Relaxed structures from a DFT study of CH3CCH3 adsorbed on Co/Si-terminated CoSi(100)

They can include metastable forms and reference structures, such as a clean host or a free molecule. Learned potentials proposed many of the starting structures, and made any amorphous part.

A slab (C3Co48H6Si48), relaxed in rev-vdW-DF2 with the first 48 atoms held:
105
Lattice="12.4992 0 0 -3.1248 9.3744 0 0 0 25" pbc="T T F"
Co 0 2.219 6
Co 6.25 2.219 6
Co 3.125 5.344 6
Co 9.374 5.344 6
Co 0 8.469 6
Co 6.25 8.469 6
Si 0.983 0 6.055
Si 7.232 0 6.055
Si 4.107 3.125 6.055
Si 10.357 3.125 6.055
Si 0.983 6.25 6.055
Si 7.232 6.25 6.055
Si 4.687 0.58 6.874
Si 10.937 0.58 6.874
Co 2.468 1.562 6.929
Co 8.718 1.562 6.929
Si 1.562 3.704 6.874
Si 7.812 3.704 6.874
Co -0.657 4.687 6.929
Co 5.593 4.687 6.929
Si -1.562 6.829 6.874
Si 4.687 6.829 6.874
Co 2.468 7.812 6.929
Co 8.718 7.812 6.929
Co 4.687 2.468 8.21
Co 10.937 2.468 8.21
Co 1.562 5.593 8.21
Co 7.812 5.593 8.21
Co -1.562 8.718 8.21
Co 4.687 8.718 8.21
Si 0.58 1.562 8.264
Si 6.829 1.562 8.264
Si 3.704 4.687 8.264
Si 9.954 4.687 8.264
Si 0.58 7.812 8.264
Si 6.829 7.812 8.264
Co 5.344 0 9.139
Co 11.594 0 9.139
Si 3.125 0.983 9.084
Si 9.374 0.983 9.084
Co 2.219 3.125 9.139
Co 8.469 3.125 9.139
Si 0 4.107 9.084
Si 6.25 4.107 9.084
Co -0.906 6.25 9.139
Co 5.344 6.25 9.139
Si 3.125 7.232 9.084
Si 9.374 7.232 9.084
Co 0.01 2.217 10.426
Co 6.265 2.213 10.418
Co 9.387 5.343 10.429
Co 3.144 5.352 10.419
Co 0.013 8.466 10.427
Co 6.262 8.464 10.425
Si 0.983 -0.001 10.493
Si 4.112 3.125 10.483
Si 10.357 3.126 10.495
Si 7.23 6.249 10.492
Si 0.988 6.253 10.499
Si 4.108 9.364 10.485
Si 4.696 0.575 11.297
Si 10.94 0.571 11.301
Co 2.48 1.541 11.305
Co 8.73 1.54 11.3
Si 1.567 3.7 11.3
Si 7.812 3.697 11.306
Co -0.635 4.664 11.31
Co 5.616 4.667 11.294
Si -1.554 6.823 11.304
Co 2.485 7.783 11.339
Co 8.734 7.785 11.31
Si 4.693 6.797 11.358
Co 4.737 2.501 12.596
Co 10.982 2.488 12.613
Co 1.633 5.62 12.612
Co 7.85 5.618 12.613
Co -1.518 8.745 12.613
Co 4.709 8.724 12.581
Si 6.864 1.549 12.848
Si 3.752 4.676 12.788
Si 9.985 4.673 12.836
Si 0.608 7.801 12.844
Si 6.831 7.776 12.808
Si 0.607 1.545 12.852
Co 2.215 3.081 13.402
Co 8.466 3.076 13.403
Co -0.907 6.199 13.409
Co 8.447 9.315 13.402
Co 2.203 9.357 13.39
Si 9.451 0.936 13.454
Si 3.22 0.962 13.459
Si 0.106 4.082 13.467
Si 6.345 4.064 13.498
Co 5.36 6.14 13.541
Si 9.473 7.193 13.467
Si 3.17 7.238 13.656
C 4.143 6.572 15.128
H 3.028 4.691 15.377
H 5.126 8.508 15.482
C 3.616 5.42 15.96
C 4.881 7.574 16.005
H 4.448 4.87 16.436
H 5.824 7.141 16.387
H 2.964 5.798 16.77
H 4.265 7.825 16.889

A slab (C3Co48H6Si48), relaxed in rev-vdW-DF2 with the first 48 atoms held:
105
Lattice="12.4992 0 0 -3.1248 9.3744 0 0 0 25" pbc="T T F"
Co 0 2.219 6
Co 6.25 2.219 6
Co 3.125 5.344 6
Co 9.374 5.344 6
Co 0 8.469 6
Co 6.25 8.469 6
Si 0.983 0 6.055
Si 7.232 0 6.055
Si 4.107 3.125 6.055
Si 10.357 3.125 6.055
Si 0.983 6.25 6.055
Si 7.232 6.25 6.055
Si 4.687 0.58 6.874
Si 10.937 0.58 6.874
Co 2.468 1.562 6.929
Co 8.718 1.562 6.929
Si 1.562 3.704 6.874
Si 7.812 3.704 6.874
Co -0.657 4.687 6.929
Co 5.593 4.687 6.929
Si -1.562 6.829 6.874
Si 4.687 6.829 6.874
Co 2.468 7.812 6.929
Co 8.718 7.812 6.929
Co 4.687 2.468 8.21
Co 10.937 2.468 8.21
Co 1.562 5.593 8.21
Co 7.812 5.593 8.21
Co -1.562 8.718 8.21
Co 4.687 8.718 8.21
Si 0.58 1.562 8.264
Si 6.829 1.562 8.264
Si 3.704 4.687 8.264
Si 9.954 4.687 8.264
Si 0.58 7.812 8.264
Si 6.829 7.812 8.264
Co 5.344 0 9.139
Co 11.594 0 9.139
Si 3.125 0.983 9.084
Si 9.374 0.983 9.084
Co 2.219 3.125 9.139
Co 8.469 3.125 9.139
Si 0 4.107 9.084
Si 6.25 4.107 9.084
Co -0.906 6.25 9.139
Co 5.344 6.25 9.139
Si 3.125 7.232 9.084
Si 9.374 7.232 9.084
Co 0.008 2.211 10.421
Co 6.259 2.216 10.427
Co 3.137 5.34 10.423
Co 9.398 5.356 10.425
Co 0.017 8.46 10.414
Co 6.263 8.472 10.427
Si 7.231 0.003 10.491
Si 4.108 3.123 10.495
Si 10.356 3.127 10.484
Si 0.984 6.247 10.494
Si 7.242 6.264 10.494
Si -2.144 9.361 10.496
Si 4.692 0.565 11.303
Si 10.937 0.577 11.326
Co 2.488 1.524 11.3
Co 8.726 1.55 11.308
Si 1.574 3.692 11.295
Si 7.815 3.7 11.298
Co -0.638 4.653 11.311
Co 5.607 4.665 11.306
Si -1.546 6.816 11.303
Si 4.69 6.82 11.296
Co 2.486 7.783 11.311
Co 8.732 7.819 11.388
Co 4.728 2.483 12.614
Co 10.969 2.49 12.599
Co 1.617 5.606 12.608
Co 7.865 5.607 12.588
Co -1.522 8.707 12.601
Co 4.731 8.745 12.604
Si 0.597 1.54 12.772
Si 6.854 1.549 12.844
Si 9.979 4.678 12.846
Si 0.606 7.794 12.843
Si 6.851 7.826 12.788
Si 3.741 4.666 12.863
Co 2.209 3.055 13.392
Co 8.447 3.092 13.422
Co -0.879 6.178 13.395
Co 5.345 6.209 13.394
Co 2.214 9.317 13.405
Si 3.21 0.925 13.464
Si 9.413 0.99 13.489
Si 0.107 4.048 13.459
Si 6.338 4.085 13.462
Si 3.231 7.194 13.473
Co 11.524 0.034 13.59
Si 9.492 7.131 13.593
H 12.119 0.785 15.031
C 8.613 7.967 15.036
H 6.951 6.576 15.343
H -2.152 9.179 15.64
C 9.248 9.168 15.637
C 7.515 7.359 15.876
H 6.801 8.127 16.224
H 11.958 0.05 16.624
H 7.96 6.884 16.77

A slab (C3Co48H6Si48), relaxed in rev-vdW-DF2 with the first 48 atoms held:
105
Lattice="12.4992 0 0 -3.1248 9.3744 0 0 0 25" pbc="T T F"
Co 0 2.219 6
Co 6.25 2.219 6
Co 3.125 5.344 6
Co 9.374 5.344 6
Co 0 8.469 6
Co 6.25 8.469 6
Si 0.983 0 6.055
Si 7.232 0 6.055
Si 4.107 3.125 6.055
Si 10.357 3.125 6.055
Si 0.983 6.25 6.055
Si 7.232 6.25 6.055
Si 4.687 0.58 6.874
Si 10.937 0.58 6.874
Co 2.468 1.562 6.929
Co 8.718 1.562 6.929
Si 1.562 3.704 6.874
Si 7.812 3.704 6.874
Co -0.657 4.687 6.929
Co 5.593 4.687 6.929
Si -1.562 6.829 6.874
Si 4.687 6.829 6.874
Co 2.468 7.812 6.929
Co 8.718 7.812 6.929
Co 4.687 2.468 8.21
Co 10.937 2.468 8.21
Co 1.562 5.593 8.21
Co 7.812 5.593 8.21
Co -1.562 8.718 8.21
Co 4.687 8.718 8.21
Si 0.58 1.562 8.264
Si 6.829 1.562 8.264
Si 3.704 4.687 8.264
Si 9.954 4.687 8.264
Si 0.58 7.812 8.264
Si 6.829 7.812 8.264
Co 5.344 0 9.139
Co 11.594 0 9.139
Si 3.125 0.983 9.084
Si 9.374 0.983 9.084
Co 2.219 3.125 9.139
Co 8.469 3.125 9.139
Si 0 4.107 9.084
Si 6.25 4.107 9.084
Co -0.906 6.25 9.139
Co 5.344 6.25 9.139
Si 3.125 7.232 9.084
Si 9.374 7.232 9.084
Co 0.017 2.212 10.423
Co 6.267 2.223 10.421
Co 3.139 5.341 10.427
Co 9.381 5.335 10.421
Co 0.009 8.464 10.423
Co 6.266 8.476 10.425
Si 7.237 0.006 10.493
Si 4.11 3.129 10.494
Si 10.362 3.121 10.483
Si 0.983 6.249 10.494
Si 7.229 6.246 10.486
Si -2.141 9.373 10.495
Si 4.687 0.571 11.296
Si 10.953 0.569 11.303
Co 2.489 1.538 11.308
Co 8.735 1.564 11.343
Si 1.57 3.696 11.303
Si 7.807 3.682 11.35
Co -0.635 4.66 11.297
Co 5.603 4.665 11.331
Si -1.558 6.822 11.293
Si 4.689 6.828 11.296
Co 2.478 7.79 11.305
Co 8.73 7.783 11.303
Co 4.749 2.498 12.6
Co 10.987 2.483 12.601
Co 1.607 5.616 12.613
Co 7.822 5.584 12.59
Co -1.522 8.728 12.613
Co 4.738 8.745 12.605
Si 0.615 1.543 12.84
Si 6.865 1.548 12.79
Si 9.965 4.659 12.753
Si 3.73 4.68 12.859
Si 0.605 7.79 12.864
Si 6.87 7.79 12.852
Co 2.215 3.072 13.406
Co -0.934 6.185 13.393
Co 5.318 6.243 13.402
Co 2.208 9.332 13.398
Co 8.478 9.316 13.403
Si 9.497 0.901 13.49
Si 3.225 0.952 13.46
Si 0.093 4.069 13.463
Si 3.208 7.214 13.463
Si 9.449 7.165 13.458
Co 8.527 3.001 13.586
Si 6.251 4.137 13.62
C 7.123 3.261 15.044
H 9.338 3.574 14.986
H 5.695 1.638 15.382
C 8.36 3.858 15.609
H 8.406 4.957 15.612
C 6.494 2.189 15.902
H 7.245 1.46 16.252
H 8.63 3.433 16.588
H 6.038 2.658 16.793

A slab (C3Co48H6Si48), relaxed in rev-vdW-DF2 with the first 48 atoms held:
105
Lattice="12.4992 0 0 -3.1248 9.3744 0 0 0 25" pbc="T T F"
Co 0 2.219 6
Co 6.25 2.219 6
Co 3.125 5.344 6
Co 9.374 5.344 6
Co 0 8.469 6
Co 6.25 8.469 6
Si 0.983 0 6.055
Si 7.232 0 6.055
Si 4.107 3.125 6.055
Si 10.357 3.125 6.055
Si 0.983 6.25 6.055
Si 7.232 6.25 6.055
Si 4.687 0.58 6.874
Si 10.937 0.58 6.874
Co 2.468 1.562 6.929
Co 8.718 1.562 6.929
Si 1.562 3.704 6.874
Si 7.812 3.704 6.874
Co -0.657 4.687 6.929
Co 5.593 4.687 6.929
Si -1.562 6.829 6.874
Si 4.687 6.829 6.874
Co 2.468 7.812 6.929
Co 8.718 7.812 6.929
Co 4.687 2.468 8.21
Co 10.937 2.468 8.21
Co 1.562 5.593 8.21
Co 7.812 5.593 8.21
Co -1.562 8.718 8.21
Co 4.687 8.718 8.21
Si 0.58 1.562 8.264
Si 6.829 1.562 8.264
Si 3.704 4.687 8.264
Si 9.954 4.687 8.264
Si 0.58 7.812 8.264
Si 6.829 7.812 8.264
Co 5.344 0 9.139
Co 11.594 0 9.139
Si 3.125 0.983 9.084
Si 9.374 0.983 9.084
Co 2.219 3.125 9.139
Co 8.469 3.125 9.139
Si 0 4.107 9.084
Si 6.25 4.107 9.084
Co -0.906 6.25 9.139
Co 5.344 6.25 9.139
Si 3.125 7.232 9.084
Si 9.374 7.232 9.084
Co 0.024 2.231 10.425
Co 6.262 2.215 10.423
Co 3.142 5.335 10.414
Co 9.389 5.347 10.427
Co 0.008 8.461 10.421
Co 6.26 8.465 10.427
Si 0.982 0.002 10.485
Si 4.109 3.122 10.494
Si 10.367 3.139 10.494
Si 0.981 6.236 10.496
Si 7.231 6.253 10.492
Si 4.108 9.372 10.495
Si 4.699 0.567 11.295
Si 10.94 0.576 11.298
Co 2.486 1.528 11.31
Co 8.732 1.54 11.306
Si 1.579 3.691 11.303
Si 7.815 3.695 11.297
Co 5.611 4.658 11.311
Si -1.562 6.827 11.326
Si 4.692 6.815 11.303
Co 2.488 7.774 11.3
Co 8.726 7.8 11.309
Co -0.642 4.694 11.388
Co 4.742 2.481 12.607
Co 10.99 2.482 12.588
Co 1.603 5.582 12.601
Co 7.856 5.621 12.604
Co -1.53 8.74 12.599
Co 4.728 8.733 12.614
Si 0.605 1.553 12.846
Si 3.732 4.669 12.843
Si 9.976 4.702 12.789
Si 0.598 7.79 12.772
Si 6.855 7.799 12.845
Si 6.866 1.541 12.863
Co 2.247 3.053 13.395
Co 8.471 3.084 13.393
Co 5.339 6.192 13.405
Co 2.209 9.305 13.392
Co 8.447 9.342 13.422
Si 3.232 0.923 13.459
Si 9.463 0.961 13.462
Si 6.356 4.07 13.473
Si 3.21 7.175 13.464
Si 9.414 7.239 13.489
Si 0.118 4.005 13.592
Co -0.975 6.284 13.591
C -0.758 4.84 15.037
H -0.375 7.031 15.033
H 10.066 3.463 15.34
C -0.12 6.04 15.638
H 0.98 6.05 15.636
C 10.644 4.233 15.877
H 9.941 5.003 16.243
H -0.53 6.296 16.627
H 11.091 3.741 16.76

A slab (C3Co48H6Si48), relaxed in rev-vdW-DF2 with the first 48 atoms held:
105
Lattice="12.4992 0 0 -3.1248 9.3744 0 0 0 25" pbc="T T F"
Co 0 2.219 6
Co 6.25 2.219 6
Co 3.125 5.344 6
Co 9.374 5.344 6
Co 0 8.469 6
Co 6.25 8.469 6
Si 0.983 0 6.055
Si 7.232 0 6.055
Si 4.107 3.125 6.055
Si 10.357 3.125 6.055
Si 0.983 6.25 6.055
Si 7.232 6.25 6.055
Si 4.687 0.58 6.874
Si 10.937 0.58 6.874
Co 2.468 1.562 6.929
Co 8.718 1.562 6.929
Si 1.562 3.704 6.874
Si 7.812 3.704 6.874
Co -0.657 4.687 6.929
Co 5.593 4.687 6.929
Si -1.562 6.829 6.874
Si 4.687 6.829 6.874
Co 2.468 7.812 6.929
Co 8.718 7.812 6.929
Co 4.687 2.468 8.21
Co 10.937 2.468 8.21
Co 1.562 5.593 8.21
Co 7.812 5.593 8.21
Co -1.562 8.718 8.21
Co 4.687 8.718 8.21
Si 0.58 1.562 8.264
Si 6.829 1.562 8.264
Si 3.704 4.687 8.264
Si 9.954 4.687 8.264
Si 0.58 7.812 8.264
Si 6.829 7.812 8.264
Co 5.344 0 9.139
Co 11.594 0 9.139
Si 3.125 0.983 9.084
Si 9.374 0.983 9.084
Co 2.219 3.125 9.139
Co 8.469 3.125 9.139
Si 0 4.107 9.084
Si 6.25 4.107 9.084
Co -0.906 6.25 9.139
Co 5.344 6.25 9.139
Si 3.125 7.232 9.084
Si 9.374 7.232 9.084
Co 0.012 2.214 10.426
Co 6.258 2.212 10.422
Co 3.137 5.342 10.43
Co 9.387 5.339 10.422
Co 0.011 8.466 10.428
Co 6.262 8.475 10.43
Si 0.983 -0.001 10.496
Si 7.235 0 10.495
Si 4.107 3.121 10.497
Si 10.358 3.125 10.488
Si 0.983 6.25 10.494
Si 7.234 6.249 10.488
Si 4.693 0.57 11.305
Si 10.946 0.572 11.304
Co 2.492 1.536 11.317
Co 8.725 1.569 11.332
Si 1.568 3.694 11.305
Si 7.818 3.695 11.293
Co -0.638 4.659 11.309
Co 5.606 4.664 11.303
Si -1.559 6.818 11.304
Si 4.693 6.823 11.309
Co 2.487 7.787 11.316
Co 8.732 7.784 11.311
Co 4.751 2.498 12.629
Co 10.969 2.491 12.608
Co 1.603 5.615 12.613
Co 7.849 5.574 12.602
Co -1.521 8.735 12.613
Co 4.737 8.743 12.622
Si 0.605 1.548 12.844
Si 6.864 1.532 12.815
Si 9.967 4.644 12.8
Si 3.726 4.68 12.843
Si 0.601 7.79 12.846
Si 6.871 7.778 12.846
Co 2.212 3.072 13.408
Co -0.934 6.188 13.412
Co 5.34 6.199 13.423
Co 2.212 9.325 13.408
Co 8.46 9.324 13.408
Si 3.226 0.947 13.48
Si 9.478 0.919 13.481
Si 0.094 4.067 13.474
Si 6.31 4.086 13.463
Si 3.221 7.199 13.483
Si 9.457 7.19 13.475
Co 8.452 3.004 13.626
C 8.329 2.922 15.414
H 6.709 1.473 15.649
H 9.883 4.444 15.674
C 7.363 2.135 16.235
C 9.291 3.714 16.243
H 10 3.005 16.714
H 6.725 2.83 16.815
H 7.907 1.529 16.984
H 8.769 4.232 17.069
